Relaxed crystal structures

NaNb2Se4 (P3m1), relaxed in r2SCAN+rVV10:
{"group": "P3m1", "cell": {"a": 3.513, "c": 14.33}, "sites": [["Na", "1a", 0, 0, 0], ["Nb", "1a", 0, 0, 0.263], ["Nb", "1b", "1/3", "2/3", 0.7376], ["Se", "1c", "2/3", "1/3", 0.1466], ["Se", "1c", "2/3", "1/3", 0.376], ["Se", "1c", "2/3", "1/3", 0.6247], ["Se", "1c", "2/3", "1/3", 0.8541]]}

Nb9Se (C2/m), relaxed in r2SCAN+rVV10:
{"group": "C2/m", "cell": {"a": 10.4, "b": 3.383, "c": 20.339, "beta": 95.36}, "sites": [["Nb", "4i", 0.1049, 0, 0.2018], ["Nb", "4i", 0.7702, 0, 0.1254], ["Nb", "4i", 0.4708, 0, 0.0745], ["Nb", "4i", 0.1542, 0, 0.0247], ["Nb", "4i", 0.7999, 0, 0.2744], ["Nb", "4i", 0.5172, 0, 0.3232], ["Nb", "4i", 0.2185, 0, 0.3746], ["Nb", "4i", 0.9287, 0, 0.4241], ["Nb", "4i", 0.642, 0, 0.4734], ["Se", "4i", 0.4074, 0, 0.1992]]}

Nb9Se (C2/m), relaxed in r2SCAN+rVV10:
{"group": "C2/m", "cell": {"a": 10.427, "b": 3.379, "c": 20.661, "beta": 101.55}, "sites": [["Nb", "4i", 0.825, 0, 0.1443], ["Nb", "4i", 0.48, 0, 0.0744], ["Nb", "4i", 0.1674, 0, 0.0262], ["Nb", "4i", 0.5378, 0, 0.2241], ["Nb", "4i", 0.2659, 0, 0.2729], ["Nb", "4i", 0.9756, 0, 0.3234], ["Nb", "4i", 0.6949, 0, 0.3737], ["Nb", "4i", 0.4189, 0, 0.4229], ["Nb", "4i", 0.1413, 0, 0.4751], ["Se", "4i", 0.13, 0, 0.1498]]}

Nb9Se (C2/m), relaxed in r2SCAN+rVV10:
{"group": "C2/m", "cell": {"a": 10.374, "b": 3.377, "c": 20.744, "beta": 101.57}, "sites": [["Nb", "4i", 0.8712, 0, 0.2237], ["Nb", "4i", 0.1609, 0, 0.1506], ["Nb", "4i", 0.4337, 0, 0.1017], ["Nb", "4i", 0.7212, 0, 0.0491], ["Nb", "2a", 0, 0, 0], ["Nb", "4i", 0.2205, 0, 0.2997], ["Nb", "4i", 0.5326, 0, 0.3484], ["Nb", "4i", 0.8632, 0, 0.3993], ["Nb", "4i", 0.1841, 0, 0.4492], ["Nb", "2d", 0.5, 0, 0.5], ["Se", "4i", 0.5694, 0, 0.2251]]}

Nb9Se (C2/m), relaxed in r2SCAN+rVV10:
{"group": "C2/m", "cell": {"a": 10.39, "b": 3.384, "c": 20.383, "beta": 96.39}, "sites": [["Nb", "4i", 0.1188, 0, 0.1757], ["Nb", "4i", 0.4193, 0, 0.0979], ["Nb", "4i", 0.7009, 0, 0.05], ["Nb", "2a", 0, 0, 0], ["Nb", "4i", 0.4532, 0, 0.2484], ["Nb", "4i", 0.7558, 0, 0.2978], ["Nb", "4i", 0.0757, 0, 0.3493], ["Nb", "4i", 0.385, 0, 0.3991], ["Nb", "4i", 0.6925, 0, 0.4484], ["Nb", "2c", 0, 0, 0.5], ["Se", "4i", 0.8158, 0, 0.1739]]}

Nb9Se (P4/nmm), no spin, relaxed in r2SCAN+rVV10:
{"group": "P4/nmm", "origin": 2, "cell": {"a": 3.325, "c": 32.984}, "sites": [["Nb", "2c", 0.25, 0.25, 0.0248], ["Nb", "2c", 0.25, 0.25, 0.926], ["Nb", "2c", 0.25, 0.25, 0.1233], ["Nb", "2c", 0.25, 0.25, 0.8268], ["Nb", "2c", 0.25, 0.25, 0.2221], ["Nb", "2c", 0.25, 0.25, 0.7285], ["Nb", "2c", 0.25, 0.25, 0.3222], ["Nb", "2c", 0.25, 0.25, 0.6297], ["Nb", "2c", 0.25, 0.25, 0.4208], ["Se", "2c", 0.25, 0.25, 0.5427]]}
